Relaxed surfaces of CsB3H (I4/mmm)

Miller indices refer to the conventional cell with roughly a = 4.2 Å, c = 15.5 Å. A slab's termination, or an adsorbate's site, needn't be the most stable one. Unless it was free, the lattice is the bulk crystal's, which may come from another functional.

A (001) slab (12 B, 4 Cs and 4 H atoms), relaxed in r2SCAN+rVV10:
20
Lattice="4.3067 0 0 0 4.3067 0 0 0 29.1255" pbc="T T F"
Cs 0 0 8.169
H 2.153 2.153 8.194
B 2.153 2.153 9.424
B 2.153 0.867 10.586
B 0.867 2.153 10.586
B 3.44 2.153 10.586
B 2.153 3.44 10.586
B 2.153 2.153 11.748
Cs 0 0 12.988
H 2.153 2.153 12.979
H 0 0 16.147
Cs 2.153 2.153 16.137
B 0 0 17.378
B 1.287 0 18.539
B 3.02 0 18.539
B 0 1.287 18.539
B 0 3.02 18.539
B 0 0 19.701
H 0 0 20.931
Cs 2.153 2.153 20.956

A (116) slab (36 B, 12 Cs and 12 H atoms), relaxed in r2SCAN+rVV10 with the first 20 atoms held:
60
Lattice="6.0907 0 0 0 12.111 0 0 0 27.9938" pbc="T T F"
Cs 0 11.162 12.188
H 3.045 11.166 12.194
B 0.909 2.236 12.595
B 5.182 2.236 12.595
B 0 3.684 12.873
B 3.045 11.974 13.122
B 2.136 1.31 13.4
B 3.954 1.31 13.4
H 0 4.491 13.801
Cs 3.045 4.496 13.806
H 0 8.869 14.193
Cs 3.045 8.864 14.187
B 2.136 12.05 14.594
B 3.954 12.05 14.594
B 3.045 1.386 14.872
B 0 9.677 15.121
B 0.909 11.124 15.399
B 5.182 11.124 15.399
Cs 0 2.199 15.806
H 3.045 2.194 15.8
Cs 3.045 8.177 6.953
H 0 8.752 7.24
B 0 7.803 8.005
Cs 0 3.696 8.108
H 3.045 3.671 8.188
B 0.909 6.782 8.767
B 5.181 6.782 8.767
B 3.045 4.458 9.125
B 2.113 5.885 9.459
B 3.977 5.885 9.459
Cs 3.045 1.296 10.166
H 0 1.357 10.183
B 2.146 4.507 10.622
B 3.945 4.507 10.622
B 3.045 5.973 10.916
B 0 2.158 11.114
B 0.909 3.604 11.401
B 5.182 3.604 11.401
H 3.045 6.773 11.841
Cs 0 6.864 11.857
Cs 0 6.496 16.137
H 3.045 6.587 16.153
B 0.909 9.756 16.593
B 5.182 9.756 16.593
B 0 11.202 16.88
B 3.045 7.387 17.077
B 2.146 8.853 17.371
B 3.945 8.853 17.371
H 0 12.003 17.811
Cs 3.045 12.064 17.828
B 2.113 7.475 18.535
B 3.977 7.475 18.535
B 3.045 8.902 18.869
B 0.909 6.578 19.226
B 5.181 6.578 19.226
H 3.045 9.689 19.806
Cs 0 9.664 19.886
B 0 5.557 19.989
H 0 4.608 20.754
Cs 3.045 5.184 21.041

A (116) slab (36 B, 12 Cs and 12 H atoms), relaxed in r2SCAN+rVV10 with the first 20 atoms held:
60
Lattice="6.0907 0 0 0 12.111 0 0 0 27.9938" pbc="T T F"
Cs 0 11.162 12.188
H 3.045 11.166 12.194
B 0.909 2.236 12.595
B 5.182 2.236 12.595
B 0 3.684 12.873
B 3.045 11.974 13.122
B 2.136 1.31 13.4
B 3.954 1.31 13.4
H 0 4.491 13.801
Cs 3.045 4.496 13.806
H 0 8.869 14.193
Cs 3.045 8.864 14.187
B 2.136 12.05 14.594
B 3.954 12.05 14.594
B 3.045 1.386 14.872
B 0 9.677 15.121
B 0.909 11.124 15.399
B 5.182 11.124 15.399
Cs 0 2.199 15.806
H 3.045 2.194 15.8
Cs 3.045 8.237 7.016
H 0 8.735 7.23
B 0 7.791 8
Cs 0 3.697 8.097
H 3.045 3.664 8.192
B 0.909 6.773 8.766
B 5.181 6.773 8.766
B 3.045 4.454 9.126
B 2.111 5.881 9.459
B 3.98 5.881 9.459
Cs 3.045 1.295 10.163
H 0 1.355 10.183
B 2.146 4.505 10.623
B 3.945 4.505 10.623
B 3.045 5.971 10.916
B 0 2.157 11.114
B 0.909 3.603 11.4
B 5.181 3.603 11.4
H 3.045 6.77 11.841
Cs 0 6.865 11.855
Cs 0 6.495 16.139
H 3.045 6.59 16.152
B 0.909 9.757 16.594
B 5.181 9.757 16.594
B 0 11.203 16.88
B 3.045 7.389 17.077
B 2.146 8.855 17.371
B 3.945 8.855 17.371
H 0 12.005 17.81
Cs 3.045 12.065 17.831
B 2.111 7.479 18.535
B 3.98 7.479 18.535
B 3.045 8.906 18.868
B 0.909 6.587 19.228
B 5.181 6.587 19.228
H 3.045 9.696 19.801
Cs 0 9.663 19.897
B 0 5.569 19.994
H 0 4.625 20.764
Cs 3.045 5.123 20.978

A (101) slab (36 B, 12 Cs and 12 H atoms), relaxed in r2SCAN+rVV10 with the first 22 atoms held:
60
Lattice="8.6135 0 0 -2.1534 8.2369 0 0 0 28.8509" pbc="T T F"
Cs 2.153 0.625 12.347
Cs 6.46 0.625 12.347
B 2.153 6.321 12.558
B 6.46 6.321 12.558
H 2.153 3.678 13.174
H 6.46 3.678 13.174
B 2.153 4.865 13.495
B 6.46 4.865 13.495
B -0.868 5.985 13.799
B 0.868 5.985 13.799
B 3.439 5.985 13.799
B 5.174 5.985 13.799
B 2.153 7.105 14.102
B 6.46 7.105 14.102
H 0 0.056 14.424
H 4.307 0.056 14.424
B 2.153 5.649 15.04
B 6.46 5.649 15.04
Cs 0 3.108 15.25
Cs 4.307 3.108 15.25
Cs 0 7.736 16.504
Cs 4.307 7.736 16.504
Cs 2.192 1.376 7.648
B 2.169 7.317 8.593
B 6.443 7.315 8.641
H 2.163 4.693 9.069
H 6.446 4.697 9.071
B 2.163 5.865 9.366
B 6.449 5.859 9.37
B 0.855 7.047 9.675
B -0.845 7.052 9.678
B 3.453 7.056 9.684
B 5.147 7.061 9.69
B -0.006 0.027 9.981
B 4.31 0.006 9.969
H 0.012 1.204 10.245
H 4.292 1.185 10.239
B 6.463 6.772 10.85
B 2.149 6.759 10.858
Cs -0.006 4.144 11.078
Cs 4.312 4.141 11.082
B 2.145 5.189 16.721
B 6.468 5.186 16.723
H 2.142 2.525 17.334
H 6.468 2.52 17.332
B 2.142 3.715 17.634
B 6.47 3.709 17.634
B 3.443 4.853 17.914
B 5.17 4.851 17.914
B -0.866 4.862 17.959
B 0.866 4.866 17.959
B 2.16 5.998 18.263
B 6.454 5.996 18.266
H 2.192 7.179 18.591
H 6.424 7.176 18.596
B 2.184 4.538 19.13
B 6.43 4.532 19.128
Cs 4.281 2.089 19.561
Cs 0.019 2.59 20.202
Cs 4.32 6.249 20.826

A (215) slab (42 B, 14 Cs and 14 H atoms), relaxed in r2SCAN+rVV10 with the first 25 atoms held:
70
Lattice="9.6302 0 0 -4.8151 9.2948 0 0 0 27.9215" pbc="T T F"
B 6.353 1.593 12.06
B 1.926 2.988 12.122
B 3.076 1.698 12.232
Cs 4.815 4.545 12.305
H 0.963 8.248 12.314
H -1.926 5.038 13.132
Cs 3.852 8.741 13.142
B 0.776 2.293 13.215
B 1.926 1.003 13.325
B 7.129 2.398 13.387
B 2.501 2.591 13.707
B -1.926 3.986 13.77
B -0.776 2.695 13.879
Cs 0.963 5.543 13.952
H -2.889 9.245 13.962
Cs 4.815 0.444 14.789
H 3.852 6.036 14.78
B 6.554 3.291 14.863
B 7.704 2.001 14.972
B 3.277 3.395 15.035
B -1.351 3.589 15.354
B 3.852 4.984 15.417
B 5.002 3.693 15.526
H 7.704 0.948 15.609
Cs -2.889 6.541 15.6
H -0.627 6.899 7.113
B -0.866 7.765 7.914
H 0.143 2.222 8.266
B -2.088 8.551 8.511
Cs 3.123 2.512 8.704
B 4.456 8.959 8.691
B 0.104 1.186 8.854
B -0.357 8.814 8.937
Cs 2.003 6.86 8.986
B -3.54 9.071 9.044
H 5.775 3.045 9.84
B 8.479 0.389 9.988
B 5.187 0.412 10.118
B 4.859 8.287 10.11
B 0.54 0.611 10.437
B 5.773 2.001 10.469
B 6.928 0.723 10.591
Cs -1.033 3.677 10.583
H 4.811 7.226 10.669
H 1.927 4.035 11.47
B 4.632 1.303 11.582
Cs -1.88 7.689 11.605
B 5.788 -0.001 11.686
B 1.356 1.416 11.757
H 0.008 7.048 16.369
Cs 0.983 1.424 16.507
B 2.693 4.29 16.506
B 3.853 3.001 16.64
B -0.537 4.386 16.654
B 4.452 4.581 16.979
B -0.002 6.012 17.021
B 1.143 4.692 17.142
H 3.859 1.965 17.298
Cs 2.946 7.492 17.674
B -1.172 5.281 18.088
Cs 6.749 2.46 18.168
B 5.273 5.368 18.201
B 0.002 4.006 18.28
B -2.708 5.64 18.632
B 0.55 5.6 18.584
H 0.016 2.969 18.927
B 5.683 6.224 19.447
Cs 2.942 3.985 19.915
H 5.372 6.901 20.415
Cs -1.123 7.098 20.82

A (101) slab (18 B, 6 Cs and 6 H atoms), relaxed in r2SCAN+rVV10:
30
Lattice="4.3067 0 0 -2.1534 8.2369 0 0 0 27.5973" pbc="T T F"
Cs 2.153 1.375 7.655
B 2.153 7.466 8.567
H 2.153 4.831 9.031
B 2.153 6.002 9.352
B -0.858 7.158 9.701
B 0.858 7.158 9.701
B 0 0.086 10.02
H 0 1.271 10.308
B 2.153 6.831 10.891
Cs 0 4.241 11.024
Cs 2.153 0.66 12.405
B 2.153 6.337 12.581
H 2.153 3.685 13.132
B 2.153 4.862 13.472
B -0.865 5.985 13.799
B 0.865 5.985 13.799
B 2.153 7.108 14.125
H 0 0.048 14.465
B 2.153 5.634 15.016
Cs 0 3.074 15.192
Cs 0 7.729 16.574
B 2.153 5.139 16.706
H 2.153 2.462 17.289
B 2.153 3.647 17.578
B -0.858 4.812 17.897
B 0.858 4.812 17.897
B 2.153 5.969 18.246
H 2.153 7.139 18.566
B 2.153 4.504 19.031
Cs 0 2.358 19.942

A (215) slab (42 B, 14 Cs and 14 H atoms), relaxed in r2SCAN+rVV10:
70
Lattice="9.6302 0 0 -4.8151 9.2948 0 0 0 27.0942" pbc="T T F"
Cs 4.951 1.988 6.32
H 7.927 1.737 6.962
B 7.759 2.525 7.871
H 3.882 5.964 8.227
B 6.541 3.219 8.607
B 3.364 3.36 8.639
B 3.844 4.94 8.868
Cs -2.802 6.436 8.884
B -1.354 3.483 8.968
B 5.061 3.651 9.131
Cs 0.959 1.47 9.341
H -0.011 6.942 9.832
B 2.707 4.25 10.031
B 3.835 2.909 10.192
B -0.604 4.333 10.178
B 4.361 4.543 10.515
B -0.003 5.914 10.491
Cs 2.831 7.523 10.539
B 1.147 4.625 10.634
H 3.82 1.887 10.845
H -3.852 7.987 11.415
B -1.148 5.248 11.627
Cs 6.744 2.369 11.654
B -0.003 3.936 11.746
B 5.207 5.364 11.777
B 0.569 5.542 12.097
B 5.779 6.957 12.093
Cs -0.959 8.519 12.217
B -2.697 5.668 12.258
H -0.003 2.89 12.384
H 1.928 8.995 13.06
B 4.624 6.287 13.216
Cs 2.865 3.425 13.255
B 5.779 5.003 13.366
B 1.351 6.367 13.397
B -3.277 6.604 13.697
B 1.925 7.968 13.728
Cs 0.024 0.251 13.84
B 3.08 6.684 13.878
H 5.776 3.976 14.034
H 2.892 0.786 14.71
B 0.771 7.303 14.837
Cs -0.967 4.452 14.877
B 1.925 6.014 15.001
B -2.495 7.429 14.998
B 2.497 7.607 15.318
B -1.923 9.035 15.348
Cs 5.775 1.307 15.44
B -0.778 7.723 15.467
H 1.926 4.984 15.68
H 8.699 1.789 16.249
B -3.073 8.346 16.46
Cs 4.873 5.448 16.555
B -1.923 7.057 16.603
B 3.343 8.428 16.579
B 8.684 0.767 16.902
B -1.322 8.638 16.916
B 4.997 8.721 17.063
H -1.915 6.029 17.262
Cs 1.93 2.206 17.753
B 7.458 0.025 17.963
B 4.243 0.193 18.126
Cs 0.876 6.535 18.21
B 3.86 8.031 18.227
B 9.155 0.316 18.455
B 5.979 0.457 18.487
H 3.822 7.007 18.867
B 4.76 1.151 19.223
H 4.593 1.939 20.132
Cs 7.568 1.688 20.775

A (211) slab (36 B, 12 Cs and 12 H atoms), relaxed in r2SCAN+rVV10 with the first 22 atoms held:
60
Lattice="8.5137 0 0 -3.2679 9.0588 0 0 0 27.569" pbc="T T F"
B 4.921 8.116 11.731
H 3.013 6.206 12.014
B 4.162 6.62 12.162
B -2.184 7.402 12.441
H -1.035 7.817 12.589
B 5.571 5.906 12.872
Cs 1.918 8.882 12.969
B 6.66 2.815 13.072
B 4.921 7.505 13.443
Cs 1.15 1.438 13.546
B 6.01 4.414 13.643
H 4.103 2.504 13.926
B 5.251 2.918 14.074
B -1.095 3.7 14.353
H 0.054 4.114 14.501
B 6.66 2.204 14.784
Cs 3.007 5.18 14.881
B 4.482 8.172 14.984
B 6.01 3.803 15.355
Cs -1.029 6.795 15.458
B 7.099 0.712 15.555
H 1.924 7.86 15.838
H 4.846 5.046 7.468
B 5.715 5.129 8.302
H -0.123 6.158 8.364
B -1.166 5.629 8.704
Cs 3.202 7.243 8.752
B 6.773 4.156 9.112
Cs -1.164 8.868 9.234
B 7.716 1.173 9.379
B 6.069 5.879 9.728
B 7.119 2.711 9.819
H 5.167 0.791 10.119
B 6.3 1.213 10.275
B 0.036 2.018 10.569
H 1.178 2.413 10.701
Cs 4.073 3.541 10.867
B 7.747 0.519 10.999
B 5.569 6.548 11.166
B 7.102 2.129 11.516
Cs 0.138 5.155 11.604
B 3.069 8.262 15.973
B -3.262 9.054 16.261
H 1.147 0.403 16.436
Cs 3.982 1.484 16.741
B 4.481 7.561 16.695
B 5.573 4.501 16.903
B 7.096 0.087 17.258
Cs 0.161 3.172 17.398
B 4.925 6.094 17.439
H 2.991 4.195 17.746
B 4.131 4.594 17.886
B 6.368 5.405 18.172
H -1.012 5.838 18.324
B 6.584 1.015 18.5
B 5.57 3.89 18.621
B 6.051 2.368 18.964
B 4.949 5.446 19.093
Cs 2.076 6.934 19.108
Cs -2.46 8.458 19.642

A (103) slab (24 B, 8 Cs and 8 H atoms), relaxed in r2SCAN+rVV10 with the first 16 atoms held:
40
Lattice="4.3067 0 0 -2.1534 10.2441 0 0 0 29.4225" pbc="T T F"
B 0 8.724 12.308
Cs 0 2.599 12.881
B -1.286 9.625 13.04
B 1.286 9.625 13.04
Cs 2.153 6.406 13.199
B 2.153 0.281 13.772
B 0 8.814 14.038
H 2.153 1.236 14.548
H 0 5.053 14.875
B 0 7.719 15.385
B 0 6.008 15.651
Cs 2.153 10.127 16.223
B -1.286 6.909 16.382
B 1.286 6.909 16.382
Cs 2.153 3.69 16.542
B 0 7.809 17.114
Cs 0 2.674 6.659
H 2.153 0.221 8.129
B 2.153 1.122 8.946
B 2.153 2.806 8.853
B 0.857 2.04 9.741
B 3.45 2.04 9.741
Cs 2.153 8.995 9.817
B 2.153 2.996 10.494
B 2.153 1.253 10.674
H 2.153 3.914 11.28
H 0 7.77 11.541
B 2.153 0.177 12.05
B 0 6.112 17.373
H 0 8.764 17.881
H 0 2.375 18.143
B 0 5.036 18.749
B 0 3.293 18.928
Cs 2.153 7.538 19.605
B 1.297 4.249 19.682
B 3.01 4.249 19.682
B 0 5.168 20.476
B 0 3.483 20.569
H 0 6.069 21.294
Cs 2.153 3.615 22.763

A (307) slab (60 B, 20 Cs and 20 H atoms), relaxed in r2SCAN+rVV10 with the first 38 atoms held:
100
Lattice="4.3067 0 0 -2.1534 28.2151 0 0 0 29.8563" pbc="T T F"
B 0 10.16 12.488
B 2.153 20.626 12.981
H 0 27.163 13.044
B 1.286 11.141 13.108
B 3.021 11.141 13.108
B 2.153 1.656 13.235
H 2.153 23.334 13.171
Cs 2.153 7.963 13.647
B 0 12.122 13.728
B 0 28.203 13.701
Cs 0 4.146 13.782
B 0 10.454 14.195
B 0.868 0.969 14.321
B 3.439 0.969 14.321
H 2.153 16.991 14.258
H 0 13.162 14.385
B 2.153 19.699 14.448
B 2.153 1.95 14.941
B 2.153 18.031 14.915
Cs 2.153 26.007 14.861
Cs 0 22.189 14.995
B 2.153 0.282 15.408
H 0 6.819 15.471
B -0.868 19.012 15.535
B 0.868 19.012 15.535
H 2.153 2.99 15.599
B 0 9.527 15.662
B 0 7.859 16.129
Cs 0 15.835 16.074
Cs 2.153 12.017 16.209
B 2.153 19.993 16.155
B 2.153 18.325 16.622
B 1.286 8.84 16.748
B 3.021 8.84 16.748
H 0 24.862 16.685
H 2.153 21.033 16.812
B 0 27.57 16.875
B 0 9.821 17.368
Cs 0 3.537 7.604
H 0 11.247 8.244
B 0 13.858 8.676
Cs 0 21.173 8.794
B 0 12.26 8.879
H 2.153 1.262 9.332
B 1.316 13.335 9.538
B 2.991 13.335 9.538
B 2.153 3.915 9.764
B 2.153 2.25 10.043
Cs 2.153 10.042 9.992
B 0 14.417 10.187
B 0 12.727 10.544
H 2.153 19.24 10.601
B 0.857 3.252 10.73
B 3.45 3.252 10.73
H 0 15.448 10.795
B 2.153 21.9 10.942
Cs 2.153 28.204 11.19
B 2.153 20.248 11.284
B 2.153 4.284 11.375
B 2.153 2.574 11.743
H 0 9.119 11.845
B -0.859 21.27 11.932
B 0.859 21.27 11.932
B 0 11.81 12.037
H 2.153 5.283 12.054
Cs 0 18.07 12.388
B 2.153 22.309 12.547
Cs 2.153 14.326 12.628
Cs 2.153 5.634 17.217
B 0 25.9 17.338
Cs 0 1.867 17.446
B 0 8.16 17.82
H 2.153 14.63 17.908
H 0 10.861 18.031
B -1.285 26.893 17.959
B 1.285 26.893 17.959
B 2.153 17.367 18.092
B 2.153 15.689 18.511
B 0 27.873 18.595
Cs 0 19.893 18.699
Cs 2.153 23.826 18.802
H 0 4.462 19.05
B 0 26.205 19.027
B -0.859 16.726 19.139
B 0.859 16.726 19.139
H 2.153 0.681 19.286
B 0 7.191 19.276
B 0 5.506 19.669
B 2.153 17.744 19.799
Cs 2.153 9.729 19.894
B 2.153 16.12 20.14
B 1.297 6.542 20.304
B 3.01 6.542 20.304
H 2.153 18.773 20.429
Cs 0 14.004 20.724
B 0 7.553 20.991
Cs 2.153 27.363 21.11
B 0 5.927 21.292
H 0 8.576 21.63
Cs 2.153 3.942 22.097

A (307) slab (60 B, 20 Cs and 20 H atoms), relaxed in r2SCAN+rVV10 with the first 38 atoms held:
100
Lattice="4.3067 0 0 -2.1534 28.2151 0 0 0 29.8563" pbc="T T F"
B 0 10.16 12.488
B 2.153 20.626 12.981
H 0 27.163 13.044
B 1.286 11.141 13.108
B 3.021 11.141 13.108
B 2.153 1.656 13.235
H 2.153 23.334 13.171
Cs 2.153 7.963 13.647
B 0 12.122 13.728
B 0 28.203 13.701
Cs 0 4.146 13.782
B 0 10.454 14.195
B 0.868 0.969 14.321
B 3.439 0.969 14.321
H 2.153 16.991 14.258
H 0 13.162 14.385
B 2.153 19.699 14.448
B 2.153 1.95 14.941
B 2.153 18.031 14.915
Cs 2.153 26.007 14.861
Cs 0 22.189 14.995
B 2.153 0.282 15.408
H 0 6.819 15.471
B -0.868 19.012 15.535
B 0.868 19.012 15.535
H 2.153 2.99 15.599
B 0 9.527 15.662
B 0 7.859 16.129
Cs 0 15.835 16.074
Cs 2.153 12.017 16.209
B 2.153 19.993 16.155
B 2.153 18.325 16.622
B 1.286 8.84 16.748
B 3.021 8.84 16.748
H 0 24.862 16.685
H 2.153 21.033 16.812
B 0 27.57 16.875
B 0 9.821 17.368
Cs 0 3.475 7.598
H 0 11.246 8.244
B 0 13.857 8.676
Cs 0 21.187 8.792
B 0 12.259 8.88
H 2.153 1.265 9.331
B 1.316 13.334 9.539
B 2.991 13.334 9.539
B 2.153 3.918 9.762
B 2.153 2.252 10.044
Cs 2.153 10.042 9.993
B 0 14.416 10.187
B 0 12.725 10.545
H 2.153 19.242 10.6
B 0.857 3.254 10.729
B 3.449 3.254 10.729
H 0 15.447 10.796
B 2.153 21.903 10.941
Cs 2.153 28.206 11.189
B 2.153 20.25 11.283
B 2.153 4.283 11.375
B 2.153 2.574 11.745
H 0 9.119 11.845
B -0.859 21.27 11.932
B 0.859 21.27 11.932
B 0 11.81 12.037
H 2.153 5.283 12.053
Cs 0 18.074 12.387
B 2.153 22.31 12.546
Cs 2.153 14.329 12.63
Cs 2.153 5.638 17.226
B 0 25.9 17.338
Cs 0 1.868 17.445
B 0 8.159 17.821
H 2.153 14.631 17.904
H 0 10.861 18.029
B -1.285 26.892 17.959
B 1.285 26.892 17.959
B 2.153 17.368 18.089
B 2.153 15.688 18.509
B 0 27.872 18.597
Cs 0 19.89 18.698
Cs 2.153 23.821 18.795
B 0 26.203 19.027
H 0 4.463 19.069
B -0.859 16.726 19.136
B 0.859 16.726 19.136
H 2.153 0.679 19.29
B 0 7.196 19.277
B 0 5.514 19.681
B 2.153 17.743 19.798
Cs 2.153 9.733 19.902
B 2.153 16.119 20.138
B 1.296 6.547 20.316
B 3.011 6.547 20.316
H 2.153 18.773 20.427
Cs 0 14.024 20.762
B 0 7.561 20.989
Cs 2.153 27.347 21.112
B 0 5.937 21.31
H 0 8.586 21.626
Cs 2.153 3.826 21.924

A (305) slab (54 B, 18 Cs and 18 H atoms), relaxed in r2SCAN+rVV10 with the first 38 atoms held:
90
Lattice="4.3067 0 0 -2.1534 26.1688 0 0 0 29.66" pbc="T T F"
H 2.153 22.218 12.304
B 0 17.322 12.456
B 2.153 23.339 12.81
Cs 2.153 13.193 12.955
H 0 18.443 12.962
B 0 15.736 13.151
B -0.868 24.397 13.287
B 0.868 24.397 13.287
B 2.153 6.889 13.424
H 2.153 4.181 13.612
Cs 0 9.432 13.619
B 2.153 25.454 13.765
B 2.153 5.303 14.118
H 0 0.407 14.271
Cs 0 21.326 14.263
B 2.153 23.868 14.459
B 0.868 6.36 14.596
B 3.439 6.36 14.596
B 0 15.022 14.732
H 0 12.314 14.92
Cs 2.153 17.564 14.928
B 2.153 7.418 15.073
B 0 13.435 15.427
Cs 0 3.289 15.572
H 2.153 8.539 15.579
B 2.153 5.831 15.767
B 1.286 14.493 15.904
B 3.021 14.493 15.904
B 2.153 23.154 16.041
H 2.153 20.446 16.229
Cs 0 25.696 16.236
B 0 15.55 16.381
B 2.153 21.567 16.735
Cs 2.153 11.421 16.88
H 0 16.672 16.888
B 0 13.964 17.076
B -0.868 22.625 17.212
B 0.868 22.625 17.212
B 0 0.29 8.514
H 2.153 23.814 8.457
Cs 2.153 15.647 8.91
B 2.153 24.905 8.945
B -0.838 26.062 9.444
B 0.838 26.062 9.444
H 2.153 5.838 9.72
B 2.153 8.479 9.806
B 0 1.053 9.933
B 2.153 6.922 10.22
Cs 0 22.872 10.337
H 0 2.16 10.389
B 2.153 25.601 10.528
B 0.839 8.073 10.731
B 3.468 8.073 10.731
B 0 16.687 10.933
H 0 14.008 10.999
B 2.153 9.23 11.232
B 0 15.108 11.521
Cs 0 4.928 11.58
H 2.153 10.334 11.697
B 2.153 7.6 11.815
B -1.295 16.212 12.011
B 1.295 16.212 12.011
B 2.153 24.91 12.133
Cs 2.153 1.306 12.348
B 2.153 5.113 17.353
H 2.153 2.382 17.535
Cs 0 7.675 17.586
B 2.153 23.684 17.706
B 2.153 3.51 18.031
H 2.153 24.796 18.249
B 2.153 22.092 18.372
B 0.869 4.574 18.514
B 3.438 4.574 18.514
Cs 0 19.699 18.459
B 0 13.225 18.664
H 0 10.491 18.866
Cs 2.153 15.81 18.912
B 2.153 5.63 19.018
B 0 11.623 19.315
H 2.153 6.736 19.567
B 2.153 4.033 19.669
Cs 0 1.637 19.78
B 1.295 12.737 19.791
B 3.012 12.737 19.791
B 0 13.838 20.302
Cs 0 23.475 20.28
H 0 14.946 20.781
B 0 12.279 20.867
Cs 0 5.443 21.582
Cs 2.153 10.255 21.756

A (105) slab (30 B, 10 Cs and 10 H atoms), relaxed in r2SCAN+rVV10 with the first 18 atoms held:
50
Lattice="4.3067 0 0 -2.1534 13.3841 0 0 0 30.4595" pbc="T T F"
H 0 1.096 13.307
Cs 2.153 9.137 13.321
B 0 4.947 13.435
B 0 6.67 13.605
B 0 1.827 14.296
B 0 3.55 14.466
H 0 7.401 14.595
Cs 0 12.744 14.58
B 1.286 2.516 15.23
B 3.021 2.516 15.23
Cs 2.153 5.673 15.879
H 2.153 11.016 15.865
B 0 1.482 15.993
B 0 3.206 16.163
B 2.153 11.746 16.855
B 0 0.086 17.024
Cs 0 9.279 17.138
H 0 3.936 17.153
H 0 7.939 8.191
B 0 8.669 9.15
Cs 2.153 12.403 9.238
Cs 2.153 6.243 9.377
B 0 10.302 9.43
B -1.296 9.378 10.143
B 1.296 9.378 10.143
H 0 4.543 10.746
B 0 8.41 10.883
B 0 10.132 11.098
B 0 5.278 11.73
B 0 6.993 11.909
Cs 2.153 2.801 12.01
H 0 10.894 12.045
B 1.288 5.97 12.668
B 3.019 5.97 12.668
B -0.866 12.446 17.791
B 0.866 12.446 17.791
Cs 2.153 2.231 18.449
H 2.153 7.523 18.415
B 2.153 11.423 18.55
B 2.153 13.138 18.73
B 2.153 8.284 19.362
B 2.153 10.006 19.576
H 0 0.489 19.714
B -0.857 9.038 20.316
B 0.857 9.038 20.316
B 2.153 8.115 21.03
Cs 0 12.173 21.083
Cs 0 6.014 21.222
B 2.153 9.747 21.31
H 2.153 10.478 22.268

A (105) slab (30 B, 10 Cs and 10 H atoms), relaxed in r2SCAN+rVV10 with the first 18 atoms held:
50
Lattice="4.3067 0 0 -2.1534 13.3841 0 0 0 30.4595" pbc="T T F"
H 0 1.096 13.307
Cs 2.153 9.137 13.321
B 0 4.947 13.435
B 0 6.67 13.605
B 0 1.827 14.296
B 0 3.55 14.466
H 0 7.401 14.595
Cs 0 12.744 14.58
B 1.286 2.516 15.23
B 3.021 2.516 15.23
Cs 2.153 5.673 15.879
H 2.153 11.016 15.865
B 0 1.482 15.993
B 0 3.206 16.163
B 2.153 11.746 16.855
B 0 0.086 17.024
Cs 0 9.279 17.138
H 0 3.936 17.153
H 0 7.945 8.196
B 0 8.677 9.154
Cs 2.153 6.255 9.37
B 0 10.311 9.424
Cs 2.153 12.484 9.53
B -1.296 9.388 10.14
B 1.296 9.388 10.14
H 0 4.547 10.744
B 0 8.414 10.887
B 0 10.134 11.097
B 0 5.281 11.729
B 0 6.996 11.91
Cs 2.153 2.811 12.013
H 0 10.906 12.039
B 1.288 5.972 12.668
B 3.019 5.972 12.668
B -0.866 12.445 17.792
B 0.866 12.445 17.792
Cs 2.153 2.221 18.447
H 2.153 7.51 18.421
B 2.153 11.42 18.549
B 2.153 13.136 18.73
B 2.153 8.282 19.363
B 2.153 10.002 19.573
H 0 0.486 19.715
B -0.858 9.029 20.319
B 0.858 9.029 20.319
Cs 0 5.933 20.93
B 2.153 8.106 21.035
Cs 0 12.161 21.089
B 2.153 9.74 21.305
H 2.153 10.471 22.263
